Relaxed point defects in ScTaTiOs4Al (P4/mmm)

Each is one defect in a periodic cell, named by the atoms that it adds and removes. Nearby atoms may have rearranged, and its site needn't be the most stable one. Unless it was free, the lattice is the bulk crystal's, which may come from another functional.

One Sc vacancy (Al8Os32Sc7Ta8Ti8), relaxed in r2SCAN:
63
Lattice="0 8.8167 -6.2114 8.8167 0 -6.2114 0 -8.8167 -6.2114" pbc="T T T"
Os 8.816 -2.172 -17.056
Os 6.702 0 -17.092
Os 8.816 2.172 -17.056
Al 6.609 2.208 -15.522
Os 8.812 -2.207 -14.022
Os 6.599 0 -14.031
Os 8.812 2.206 -14.022
Sc 8.815 -4.41 -12.42
Ta 6.606 -2.213 -12.426
Sc 4.396 0 -12.42
Sc 8.811 0 -12.418
Ta 6.606 2.213 -12.426
Sc 8.815 4.409 -12.42
Os 2.115 0 -10.885
Os 4.426 -6.638 -10.839
Os 2.194 -4.407 -10.831
Os 6.614 -4.434 -10.845
Os 4.394 -2.195 -10.825
Os 8.805 -2.201 -10.796
Os 6.611 0 -10.833
Os 4.394 2.194 -10.825
Os 8.805 2.201 -10.796
Os 2.194 4.407 -10.831
Os 6.614 4.434 -10.845
Os 4.426 6.638 -10.839
Ti 0.003 -4.404 -9.318
Ti 4.406 -4.421 -9.327
Al 2.195 -2.201 -9.32
Al 6.607 -2.194 -9.309
Ti 0.007 0 -9.292
Ti 4.461 0 -9.296
Ti 8.768 0 -9.292
Al 2.195 2.2 -9.32
Al 6.607 2.193 -9.309
Ti 0.003 4.404 -9.318
Ti 4.406 4.42 -9.327
Al 6.609 6.609 -9.311
Os 4.396 -6.621 -7.806
Os 2.183 -4.417 -7.805
Os 6.626 -4.385 -7.81
Os 4.416 -2.213 -7.807
Os 2.216 0 -7.828
Os 4.416 2.213 -7.807
Os 2.183 4.416 -7.805
Os 6.626 4.384 -7.81
Os 4.396 6.621 -7.806
Sc 4.468 0 -6.261
Ta 2.208 -6.605 -6.209
Sc 4.4 -4.405 -6.216
Ta 2.202 -2.195 -6.208
Ta 6.606 -2.187 -6.241
Os 8.74 0 -6.243
Ta 2.202 2.194 -6.208
Ta 6.606 2.186 -6.241
Sc 4.4 4.404 -6.216
Ta 2.208 6.604 -6.209
Os 2.201 0 -4.615
Al 2.21 -2.199 -3.114
Ti 4.399 0 -3.115
Al 2.21 2.198 -3.114
Os 2.167 0 -1.574
Os 0.004 -2.122 -1.534
Os 0.004 2.122 -1.534

One Ti vacancy (Al8Os32Sc8Ta8Ti7, net moment 0.8 μB), relaxed in r2SCAN:
63
Lattice="0 8.8167 -6.2114 8.8167 0 -6.2114 0 -8.8167 -6.2114" pbc="T T T"
Os 6.668 0 -17
Al 6.602 -2.185 -15.495
Os 8.717 0 -15.488
Al 6.602 2.184 -15.495
Sc 4.503 0 -12.489
Sc 8.727 0 -12.48
Ta 6.613 -6.604 -12.424
Ta 2.212 -2.19 -12.413
Ta 6.609 -2.214 -12.421
Ta 2.212 2.189 -12.413
Ta 6.609 2.213 -12.421
Ta 6.613 6.604 -12.424
Os 4.42 -6.622 -10.82
Os 2.2 -4.412 -10.83
Os 6.613 -4.399 -10.838
Os 0.002 -2.202 -10.816
Os 4.415 -2.193 -10.839
Os 8.816 -2.196 -10.847
Os 2.155 0 -10.784
Os 6.614 0 -10.826
Os 0.002 2.201 -10.816
Os 4.415 2.192 -10.839
Os 8.816 2.195 -10.847
Os 2.2 4.412 -10.83
Os 6.613 4.399 -10.838
Os 4.42 6.622 -10.82
Ti 4.41 -4.403 -9.318
Al 2.247 -2.226 -9.322
Al 6.613 -2.204 -9.308
Ti 4.402 0 -9.325
Al 2.247 2.225 -9.322
Al 6.613 2.203 -9.308
Ti 4.41 4.402 -9.318
Os 0.005 -2.153 -7.85
Os 0.005 2.153 -7.85
Os 4.413 -6.602 -7.803
Os 2.189 -4.405 -7.79
Os 6.619 -4.415 -7.808
Os 4.41 -2.202 -7.799
Os 2.187 0 -7.816
Os 6.604 0 -7.779
Os 4.41 2.201 -7.799
Os 2.189 4.405 -7.79
Os 6.619 4.415 -7.808
Os 4.413 6.602 -7.803
Sc 0.008 -4.407 -6.216
Sc 4.398 -4.403 -6.209
Ta 2.203 -2.19 -6.205
Sc 4.405 0 -6.215
Sc 8.814 0 -6.214
Ta 2.203 2.19 -6.205
Sc 0.008 4.406 -6.216
Sc 4.398 4.403 -6.209
Os 2.196 0 -4.625
Ti 0.003 -4.395 -3.111
Al 2.194 -2.204 -3.106
Ti 0 0 -3.113
Ti 4.393 0 -3.11
Al 2.194 2.203 -3.106
Ti 0.003 4.394 -3.111
Os -0.001 -2.202 -1.587
Os 2.215 0 -1.583
Os -0.001 2.201 -1.587

One Ta vacancy (Al8Os32Sc8Ta7Ti8, net moment 0.7 μB), relaxed in r2SCAN:
63
Lattice="0 8.8167 -6.2114 8.8167 0 -6.2114 0 -8.8167 -6.2114" pbc="T T T"
Os 6.636 0.007 -17.04
Ti 4.413 0.003 -15.515
Ti 8.799 -0.001 -15.518
Os 6.599 0 -14.005
Sc 4.421 -4.416 -12.423
Sc 8.814 -4.408 -12.423
Ta 6.603 -2.193 -12.424
Sc 0.113 0.01 -12.351
Sc 4.295 0.01 -12.351
Sc 8.812 -0.004 -12.417
Os 2.204 2.203 -12.38
Ta 6.596 2.19 -12.429
Sc 4.411 4.409 -12.423
Sc 8.804 4.401 -12.423
Os 0.063 2.219 -10.869
Os 4.346 2.219 -10.869
Os 4.415 -6.618 -10.835
Os 2.204 -4.401 -10.824
Os 6.622 -4.421 -10.832
Os 0.004 -2.218 -10.828
Os 4.405 -2.218 -10.828
Os 6.589 0.007 -10.829
Os 8.81 2.199 -10.835
Os 2.204 4.397 -10.829
Os 6.603 4.396 -10.832
Os 4.406 6.61 -10.828
Al 6.608 -6.614 -9.316
Ti 4.41 -4.427 -9.311
Ti 8.814 -4.4 -9.313
Al 2.204 -2.192 -9.343
Al 6.625 -2.205 -9.312
Ti 4.426 -0.001 -9.306
Ti 8.812 0.003 -9.303
Al 2.204 2.182 -9.331
Al 6.618 2.202 -9.316
Ti 4.411 4.417 -9.313
Ti 8.815 4.39 -9.311
Al 6.6 6.611 -9.312
Os 2.204 -8.755 -7.779
Os 4.381 -6.621 -7.793
Os 2.204 -4.474 -7.77
Os 6.609 -4.413 -7.804
Os 0.013 -2.21 -7.817
Os 4.395 -2.21 -7.817
Os 2.204 -0.004 -7.807
Os 6.626 0 -7.794
Os 0.002 2.198 -7.822
Os 4.406 2.198 -7.822
Os 2.204 4.42 -7.792
Os 6.616 4.403 -7.804
Os 4.398 6.63 -7.795
Ta 2.204 -2.216 -6.215
Ta 6.622 -2.193 -6.213
Sc 4.413 -0.004 -6.205
Ta 2.204 2.204 -6.217
Ta 6.629 2.19 -6.217
Ta 2.204 6.598 -6.207
Os 0.003 -2.206 -4.616
Os 2.204 -0.007 -4.622
Al 2.204 -2.194 -3.103
Al 2.204 2.213 -3.145
Os 0.011 -2.187 -1.584
Os 0.028 2.196 -1.582

One Os vacancy (Al8Os31Sc8Ta8Ti8), relaxed in r2SCAN:
63
Lattice="0 8.8167 -6.2114 8.8167 0 -6.2114 0 -8.8167 -6.2114" pbc="T T T"
Os 6.599 0.002 -17.037
Os 6.618 0.007 -14.03
Ta 6.612 -6.613 -12.409
Ta 6.623 -2.211 -12.426
Sc 4.414 -0.007 -12.424
Sc 0 0.087 -12.355
Ta 2.205 2.204 -12.409
Ta 6.611 2.204 -12.426
Os 4.413 -6.613 -10.823
Os 2.202 -4.408 -10.83
Os 6.599 -4.411 -10.825
Os 0 -2.192 -10.826
Os 4.408 -2.204 -10.838
Os 2.218 0.002 -10.825
Os 6.615 0 -10.83
Os 4.404 2.204 -10.823
Os 2.218 4.406 -10.825
Os 6.615 4.408 -10.83
Os 4.408 6.613 -10.838
Al 6.625 -6.613 -9.34
Ti 0 -4.403 -9.305
Ti 4.396 -4.406 -9.313
Al 2.204 -2.218 -9.311
Al 6.613 -2.19 -9.311
Ti 0 -0.016 -9.315
Ti 4.421 -0.002 -9.313
Al 2.191 2.204 -9.34
Al 6.609 2.204 -9.322
Ti 4.421 4.411 -9.313
Al 6.613 6.599 -9.311
Os 4.397 -6.613 -7.794
Os 2.194 -4.415 -7.795
Os 6.618 -4.415 -7.819
Os 0 -2.214 -7.795
Os 4.408 -2.204 -7.806
Os 2.199 0.007 -7.819
Os 6.622 0.006 -7.795
Os 0 2.204 -7.809
Os 4.42 2.204 -7.794
Os 2.199 4.402 -7.819
Os 6.622 4.402 -7.795
Os 4.408 6.613 -7.806
Sc 4.414 -4.402 -6.212
Ta 2.194 -2.211 -6.215
Ta 6.623 -2.197 -6.215
Sc 0 -0.002 -6.207
Sc 4.403 -0.007 -6.212
Ta 2.206 2.204 -6.215
Sc 0 4.41 -6.207
Sc 4.403 4.415 -6.212
Ta 2.194 6.62 -6.215
Sc 0 -4.495 -6.144
Os 0 -2.216 -4.615
Os 2.202 0 -4.618
Os 0 2.204 -4.627
Ti 0 -4.393 -3.104
Al 2.204 -2.19 -3.099
Ti 0 -0.005 -3.094
Ti 4.396 -0.002 -3.102
Al 2.208 2.204 -3.11
Os 0 -2.195 -1.583
Os 2.194 0.006 -1.584
Os 0 2.204 -1.594

One Al vacancy (Al7Os32Sc8Ta8Ti8), relaxed in r2SCAN:
63
Lattice="0 8.8167 -6.2114 8.8167 0 -6.2114 0 -8.8167 -6.2114" pbc="T T T"
Os 6.614 0.003 -17.041
Os 8.81 2.203 -17.039
Al 6.625 -2.206 -15.531
Ti 8.777 -0.051 -15.524
Os 6.624 0.015 -14.001
Ta 6.607 -6.606 -12.421
Sc 8.807 -4.41 -12.423
Ta 6.606 -2.214 -12.415
Sc 0.001 0.006 -12.415
Sc 4.407 0.006 -12.415
Sc 8.814 -0.011 -12.414
Ta 6.618 2.211 -12.421
Sc 4.418 4.406 -12.423
Ta 6.619 6.603 -12.415
Os 4.413 -6.606 -10.851
Os 8.812 2.21 -10.851
Os 2.204 -4.404 -10.821
Os 6.6 -4.409 -10.838
Os 0.02 -2.203 -10.839
Os 4.388 -2.203 -10.839
Os 6.611 0.003 -10.83
Os 2.204 0.075 -10.778
Os 4.415 2.203 -10.827
Os 2.204 4.33 -10.764
Os 6.625 4.408 -10.838
Os 4.387 6.597 -10.819
Ti 4.414 -8.808 -9.316
Al 2.204 -6.608 -9.306
Al 6.606 -6.613 -9.321
Ti 4.413 -4.404 -9.324
Ti 8.781 -4.362 -9.31
Al 2.204 -2.197 -9.315
Al 6.6 -2.206 -9.32
Ti 4.448 -0.051 -9.313
Ti 8.811 0.009 -9.316
Al 6.619 2.204 -9.321
Ti 8.811 4.412 -9.324
Ti 4.444 4.455 -9.31
Al 2.204 6.576 -9.279
Os 2.204 2.298 -9.222
Os 0.073 2.19 -7.862
Os 4.335 2.19 -7.862
Os 4.414 -6.609 -7.803
Os 2.204 -4.398 -7.779
Os 6.636 -4.424 -7.8
Os 0 -2.209 -7.795
Os 4.408 -2.209 -7.795
Os 2.204 -0.016 -7.802
Os 6.601 0.015 -7.789
Os 8.811 2.208 -7.803
Os 6.589 4.393 -7.8
Os 4.405 6.63 -7.802
Ta 2.204 -6.606 -6.256
Sc 0.086 4.412 -6.272
Sc 4.322 4.412 -6.272
Ta 2.204 -2.206 -6.206
Sc 4.411 -0.011 -6.203
Ta 2.204 6.603 -6.236
Ta 2.204 2.202 -6.137
Os 0.022 -2.22 -4.608
Os 2.204 0.003 -4.614
Os 0.003 -2.186 -1.59
Os 2.204 0.001 -1.585
